Relaxed structures: P4/nmm HfSiS(001) on P21/c LaVO4(001)

4 cells of HfSiS(001) on 1 of LaVO4(001), with [010] along [100]; the film is strained by +3.2% and −4.6% in the plane and +0.8% along its normal. The learned potential PET-MAD placed the film on the substrate, for up to three pairs of terminations. DFT then relaxed up to 6 Å on each side of the interface, with the rest of the substrate held and the rest of the film rigid, and the same atoms of each slab alone.

The interface (16 Hf, 12 La, 48 O, 16 S, 16 Si and 12 V atoms), relaxed in r2SCAN+rVV10:
120
Lattice="6.707 0 0 0 7.2579 0 0 0 50.4" pbc="T T F"
O 3.799 4.621 7.316
O 3.355 1.456 7.909
O 1.444 6.176 7.987
V 2.485 4.872 8.353
O 1.301 3.582 8.54
La 5.758 4.83 8.727
O 5.638 7.222 8.767
La 1.194 1.166 9.076
V 4.459 1.186 9.111
O 5.48 2.527 9.508
O 3.42 5.187 9.771
O 3.435 0.877 10.452
O 1.069 6.583 10.731
O 0.88 2.116 11.311
O 5.733 4.795 11.258
V 6.675 6.089 11.907
La 3.283 6.136 12
O 3.135 3.654 12.241
O 5.528 0.034 12.322
La 5.341 2.502 12.399
V 1.964 2.448 12.585
O 1.052 5.652 13.126
O 2.899 1.128 13.15
O 0.87 2.857 13.81
O 5.294 4.401 14.03
O 5.112 1.606 14.714
O 3.265 6.13 14.691
V 4.216 4.827 15.272
La 0.826 4.766 15.433
O 0.661 7.24 15.576
O 3.056 3.611 15.654
La 2.89 1.137 15.797
V 6.207 1.198 15.958
O 0.452 2.501 16.54
O 5.312 5.235 16.516
O 5.13 0.772 17.2
O 2.847 6.486 17.42
O 2.665 2.023 18.104
O 0.817 4.757 18.08
V 1.769 6.06 18.662
La 5.086 6.121 18.822
O 0.608 0.018 19.043
O 4.921 3.647 18.965
La 0.443 2.492 19.186
V 3.76 2.431 19.347
O 4.712 1.128 19.929
O 2.865 5.652 19.905
O 2.682 2.857 20.589
O 0.4 4.401 20.809
O 0.217 1.606 21.493
O 5.077 6.13 21.469
V 6.024 4.817 22.044
La 2.641 4.761 22.226
O 2.449 7.243 22.326
O 4.861 3.6 22.391
La 4.679 1.099 22.579
V 1.266 1.169 22.739
O 0.426 5.174 23.297
O 2.139 2.498 23.404
O 0.091 0.623 23.826
O 4.558 6.28 24.165
O 4.464 2.075 24.861
O 2.506 4.733 25.233
La 0.087 6.127 25.54
V 3.506 6.114 25.504
O 2.324 0.102 25.585
O 6.581 3.748 25.847
La 2.196 2.465 26.013
V 5.523 2.428 26.146
O 6.684 1.223 26.396
O 4.556 6.046 26.81
O 4.352 2.549 27.428
S 2.476 0.664 28.82
S 2.462 4.316 28.788
S 6.003 4.347 28.938
S 5.956 0.602 29.019
Hf 4.246 2.488 29.692
Hf 4.244 6.103 29.799
Hf 0.872 2.481 29.912
Hf 0.877 6.11 29.92
Si 4.23 4.291 31.944
Si 0.883 0.67 32.007
Si 4.229 0.666 31.951
Si 2.577 2.48 31.996
Si 5.884 2.48 32.004
Si 0.883 4.288 32.005
Si 2.574 6.107 32.017
Si 5.892 6.104 32.028
Hf 2.556 0.664 34.157
Hf 5.909 0.664 34.157
Hf 2.556 4.293 34.157
Hf 5.909 4.293 34.157
S 0.879 2.478 35.055
S 4.233 2.478 35.055
S 0.879 6.107 35.055
S 4.233 6.107 35.055
S 2.555 0.664 37.008
S 5.908 0.664 37.008
S 2.555 4.293 37.008
S 5.908 4.293 37.008
Hf 0.878 2.478 37.906
Hf 4.232 2.478 37.906
Hf 0.878 6.107 37.906
Hf 4.232 6.107 37.906
Si 0.875 0.665 40.027
Si 4.228 0.665 40.027
Si 0.875 4.294 40.027
Si 4.228 4.294 40.027
Si 2.552 2.479 40.06
Si 5.906 2.479 40.06
Si 2.552 6.108 40.06
Si 5.906 6.108 40.06
Hf 2.552 0.664 42.173
Hf 5.906 0.664 42.173
Hf 2.552 4.293 42.173
Hf 5.906 4.293 42.173
S 0.875 2.478 43.158
S 4.229 2.478 43.158
S 0.875 6.107 43.158
S 4.229 6.107 43.158

The strained slab of P4/nmm HfSiS(001) alone (16 Hf, 16 S and 16 Si atoms), relaxed in r2SCAN+rVV10:
48
Lattice="6.707 0 0 0 7.2579 0 0 0 28" pbc="T T F"
S 2.562 0.662 6.813
S 5.915 0.662 6.813
S 2.562 4.291 6.814
S 5.915 4.291 6.814
Hf 0.885 2.477 7.82
Hf 4.238 2.477 7.82
Hf 0.885 6.106 7.82
Hf 4.238 6.106 7.82
Si 0.885 0.662 9.947
Si 4.238 0.662 9.947
Si 0.885 4.291 9.947
Si 4.238 4.291 9.947
Si 2.562 2.477 9.979
Si 5.915 2.477 9.979
Si 2.562 6.106 9.979
Si 5.915 6.106 9.979
Hf 2.562 0.662 12.124
Hf 5.915 0.662 12.124
Hf 2.562 4.291 12.124
Hf 5.915 4.291 12.124
S 0.885 2.477 13.022
S 4.239 2.477 13.022
S 0.885 6.106 13.022
S 4.239 6.106 13.022
S 2.561 0.663 14.976
S 5.914 0.663 14.976
S 2.561 4.292 14.976
S 5.914 4.292 14.976
Hf 0.884 2.477 15.873
Hf 4.238 2.477 15.873
Hf 0.884 6.106 15.873
Hf 4.238 6.106 15.873
Si 0.881 0.663 17.995
Si 4.234 0.663 17.995
Si 2.558 2.477 18.027
Si 5.911 2.477 18.027
Si 0.881 4.292 17.995
Si 4.234 4.292 17.995
Si 2.558 6.106 18.027
Si 5.911 6.106 18.027
Hf 2.558 0.662 20.14
Hf 5.912 0.662 20.14
Hf 2.558 4.291 20.14
Hf 5.912 4.291 20.14
S 0.881 2.477 21.125
S 4.234 2.477 21.125
S 0.881 6.106 21.125
S 4.234 6.106 21.125
